Ag4CaBi2 (C2/m)

This crystal was modelled from Li4SrBi2 (R-3m; itself a constructed crystal) by replacing Sr by Ca, then replacing Li by Ag.

Method
Quantum ESPRESSO relaxed the cell in PBEsol, with PseudoDojo 0.4.1 norm-conserving PBEsol pseudopotentials, cutoffs of 80 Ry for the orbitals and 320 Ry for the density, and Gaussian smearing of 0.1 eV. That geometry also served for mTASK (VASP). A copy was also relaxed with the machine-learned potential PET-MAD-S 1.6.

Computing times, on virtual CPUs of a shared Intel Xeon server
Method | k-points | One run
PBEsol (Quantum ESPRESSO) | 8×8×4 | 2.1 min on 16 CPUs
r2SCAN (GPAW) | 8×8×4 | not given
mTASK (VASP) | 8×8×4 | not given
HSE06 (VASP) | 5×5×2 | not given
PET-MAD-S 1.6 | n/a | under 1 s on 1 CPU
One run is the wall time to compute the 7-atom cell from scratch, at fixed geometry with those k-points, plus any analysis of its bands, orbitals and charges, which differs between methods.

mTASK is a more strongly nonlocal form of the meta-GGA TASK, made for the gaps of low-dimensional materials. The density of states is a broadened average over interpolated bands, and can be 20% or more from the value at the Fermi level itself.

Structure
The crystal is monoclinic (C2/m). Its primitive cell in fractional coordinates:
a, b, c = 4.848, 4.848, 8.188 Å; α, β, γ = 102.28°, 102.28°, 56.76°
Ag 0.1348 0.1348 0.4272
Ag 0.8652 0.8652 0.5728
Ag 0.4284 0.4284 0.3223
Ag 0.5716 0.5716 0.6777
Ca 0 0 0
Bi 0.2767 0.2767 0.7915
Bi 0.7233 0.7233 0.2085

Properties
Property | Method and value
Formation energy (eV/atom) | PBEsol gives −0.192, PET-MAD-S 1.6 gives −0.215
Volume per atom (Å³) | PBEsol gives 22.31, PET-MAD-S 1.6 gives 23.38
Density of states at E_F (states/eV per atom) | PBEsol gives 0.19, mTASK gives 0.12

It has no band gap in PBEsol, and the states at the Fermi level are mainly Bi p and Ag d.

Stability
At 0 K, PET-MAD-S 1.6 finds almost no stiffness against one strain.